Relaxed point defects in In3AsP2 (Cc)

Each is one defect in a periodic cell, named by the atoms that it adds and removes. Nearby atoms may have rearranged, and its site needn't be the most stable one. Unless it was free, the lattice is the bulk crystal's, which may come from another functional.

Bi in place of one In atom (As8BiIn23P16, charge +2), relaxed in r2SCAN+rVV10:
48
Lattice="-6.0694 6.312 6.8676 -6.0694 -6.312 6.8676 8.5021 6.312 6.8702" pbc="T T T"
In -1.196 -1.03 3.497
In -1.128 3.085 3.506
P -2.386 1.048 4.329
P 1.266 3.188 4.333
In -2.327 -3.026 6.833
In -5.948 3.137 6.829
Bi -6.045 -5.269 6.894
In -5.952 -1.043 6.887
In -2.388 1.043 6.888
In 1.284 3.22 6.891
In -2.338 5.12 6.885
In 4.869 5.21 6.91
P 0.041 5.273 7.749
P -3.582 -1.037 7.76
As 0.081 1.064 7.764
P -3.59 3.111 7.76
P 3.684 3.124 7.757
P 7.309 5.166 7.772
In -3.642 -1.044 10.311
In -3.572 3.094 10.313
In 3.738 3.163 10.303
In -0.019 5.27 10.294
In 0.065 9.407 10.297
In -7.191 1.11 10.368
In -0.008 1.106 10.374
In -3.593 7.418 10.436
In 3.719 7.414 10.36
P 2.469 1.053 11.125
As -8.443 -1.058 11.15
As -1.169 -1.087 11.176
P -4.798 1.047 11.182
P -8.447 3.174 11.163
P -1.178 3.195 11.186
As -4.796 5.233 11.19
As 2.458 5.261 11.16
P -1.168 7.364 11.173
P 2.463 9.471 11.167
In -4.858 1.043 13.728
In -1.199 3.205 13.723
In -1.232 7.357 13.719
In -4.792 5.192 13.811
As -9.542 1.064 14.638
As -2.385 1.065 14.618
P -6.029 3.119 14.617
P 1.235 3.221 14.648
P -2.384 5.271 14.626
As 1.233 7.377 14.622
In -2.406 5.21 17.171

Bi in place of one In atom (As8BiIn23P16, charge +4), relaxed in r2SCAN+rVV10:
48
Lattice="-6.0694 6.312 6.8676 -6.0694 -6.312 6.8676 8.5021 6.312 6.8702" pbc="T T T"
In -1.167 -1.092 3.383
Bi -1.652 3.169 3.62
P -2.543 0.855 4.398
In -5.921 -5.392 6.878
In -2.373 1.1 6.946
In -6 3.2 6.877
In 4.974 5.214 6.894
In -5.873 -0.984 6.959
In -2.278 5.1 7.082
In 1.375 3.204 7.367
P -3.462 -1.03 7.69
As 0.097 1.031 7.748
P 7.362 5.256 7.736
P -3.615 3.113 7.782
P 3.808 3.142 7.785
P 0.117 5.298 7.795
P -6.354 -3.198 8.263
P -5.124 -3.187 10.166
In -3.684 -0.977 10.207
In -3.606 7.281 10.22
In -7.18 1.195 10.319
In -3.604 3.075 10.325
In 3.707 3.103 10.347
In 0.048 9.411 10.287
In -0.025 1.055 10.399
In -0.074 5.32 10.373
In 3.536 7.365 10.428
As -1.257 -1.127 11.167
P -4.827 1.032 11.201
P 2.377 1.118 11.227
P -8.477 3.204 11.181
P -1.194 3.177 11.161
As -4.818 5.219 11.193
As 2.385 5.172 11.246
P -1.26 7.421 11.173
P 2.422 9.485 11.211
As -8.655 -0.772 11.362
In -1.536 3.195 13.631
In -4.805 1.064 13.737
In -8.305 3.24 13.714
In -1.193 7.356 13.705
In -4.729 5.194 13.802
As -9.503 1.047 14.492
P -5.949 3.138 14.621
As 1.263 7.381 14.604
As -2.338 1.002 14.685
P -2.331 5.31 14.685
In -2.607 5.306 17.225

Bi in place of one In atom (As8BiIn23P16), relaxed in r2SCAN+rVV10:
48
Lattice="-6.0694 6.312 6.8676 -6.0694 -6.312 6.8676 8.5021 6.312 6.8702" pbc="T T T"
Bi -1.03 3.031 3.394
In -1.21 -1.044 3.457
P -2.501 0.947 4.404
P 1.538 3.213 4.481
In -5.983 -1.074 6.875
In -2.454 1.028 6.943
In -6.024 3.224 6.877
In 4.937 5.217 6.947
In 1.363 3.223 6.99
In -2.368 5.208 6.977
As 0.048 1.082 7.747
P -3.63 3.138 7.741
P -3.605 -1.073 7.8
P 3.759 3.139 7.815
P 0.053 5.269 7.758
P 7.343 5.288 7.77
In -3.621 3.116 10.28
In 0.019 5.247 10.309
In 3.662 7.424 10.335
In 0.083 9.425 10.317
In -3.542 -1.009 10.353
In -7.189 1.083 10.364
In 0.12 1.138 10.362
In 3.804 3.102 10.357
In -3.496 7.423 10.402
P -1.214 3.174 11.097
As 2.504 5.235 11.14
As -8.488 -1.046 11.216
As -1.077 -1.025 11.201
P -4.791 1.048 11.193
P 2.537 1.043 11.152
P -8.384 3.157 11.225
As -4.798 5.278 11.181
P -1.095 7.349 11.199
P 2.471 9.494 11.193
In -1.206 3.223 13.627
In 2.431 1.047 13.693
In -4.858 1.052 13.744
In -1.201 7.362 13.746
In -8.414 3.205 13.776
In -4.804 5.22 13.798
P 1.204 3.165 14.349
As -9.679 1.074 14.643
As -2.377 1.083 14.59
P -6.014 3.142 14.634
P -2.386 5.263 14.586
As 1.274 7.374 14.617
In -2.434 5.24 17.131

Bi in place of one In atom (As8BiIn23P16, charge +1, atomic moments summing to 0.5 μB), relaxed in r2SCAN+rVV10:
48
Lattice="-6.0694 6.312 6.8676 -6.0694 -6.312 6.8676 8.5021 6.312 6.8702" pbc="T T T"
In -1.196 -1.053 3.43
In -1.143 3.103 3.478
P -2.373 1.036 4.307
P 1.263 3.178 4.307
In -6.047 -5.299 6.843
In -2.366 1.09 6.85
In -5.959 3.233 6.837
Bi -5.981 -1.114 6.906
In 1.297 3.218 6.863
In -2.37 5.206 6.913
In 4.959 5.195 6.919
As 0.087 1.07 7.736
P -3.586 3.129 7.741
P 3.697 3.142 7.729
P 0.036 5.257 7.72
P -3.414 -1.043 7.797
P 7.356 5.251 7.75
In 0.067 1.111 10.348
In -3.576 3.102 10.294
In 3.742 3.06 10.276
In -0.063 5.267 10.261
In 3.744 7.472 10.326
In 0.075 9.41 10.288
In -3.612 -1.049 10.352
In -7.21 1.094 10.403
In -3.586 7.418 10.35
As 2.472 5.258 11
As -8.467 -1.068 11.165
As -1.133 -1.068 11.175
P -4.798 1.048 11.173
P 2.473 1.051 11.168
P -8.449 3.18 11.172
P -1.176 3.172 11.162
As -4.799 5.245 11.168
P -1.173 7.369 11.158
P 2.473 9.494 11.164
In -4.848 1.03 13.729
In -8.376 3.166 13.72
In -1.206 3.204 13.704
In -1.269 7.35 13.696
In -4.79 5.2 13.781
As -2.372 1.039 14.587
As -9.659 1.068 14.602
P -5.995 3.121 14.607
P -2.388 5.259 14.608
As 1.192 7.478 14.639
P 1.168 3.022 14.652
In -2.434 5.272 17.157

Bi in place of one In atom (As8BiIn23P16, charge +3, atomic moments summing to 0.5 μB), relaxed in r2SCAN+rVV10:
48
Lattice="-6.0694 6.312 6.8676 -6.0694 -6.312 6.8676 8.5021 6.312 6.8702" pbc="T T T"
P -2.141 1.49 3.21
In -1.075 -0.933 3.308
P 1.521 3.205 4.497
In -5.853 -0.793 6.838
In -6.028 3.032 6.848
In 4.935 5.13 6.921
In 1.288 3.242 7.031
In -2.399 5.187 7.079
In -2.412 1.019 7.368
As 0.106 1.021 7.737
P -3.661 3.114 7.777
P 3.693 3.107 7.805
P -0.009 5.24 7.831
P -3.589 -1.146 7.86
Bi -6.84 -2.514 10.142
In 3.731 7.515 10.212
In 3.795 3.121 10.341
In 0.112 9.397 10.314
In -3.488 -0.987 10.441
In 0.104 1.153 10.385
In -7.212 1.308 10.43
In -3.562 3.125 10.359
In 0.028 5.313 10.374
In -3.513 7.411 10.359
As 2.561 5.293 11.146
As -1.025 -1.044 11.194
P -4.804 1.061 11.182
P 2.505 1.106 11.18
P -1.141 3.201 11.192
P -8.414 3.402 11.204
As -4.761 5.285 11.198
P -1.135 7.39 11.215
P 2.503 9.466 11.189
As -8.581 -0.773 11.353
In 2.47 0.803 13.685
In -4.996 0.993 13.714
In -1.393 3.097 13.708
In -8.389 3.193 13.728
In -1.312 7.321 13.736
In -4.795 5.126 13.804
As -2.536 0.904 14.519
P 1.28 11.383 14.542
As -9.693 1.1 14.621
P -6.039 3.101 14.641
P -2.407 5.216 14.639
As 1.133 7.322 14.7
P 0.746 2.276 14.915
In -2.489 5.275 17.175
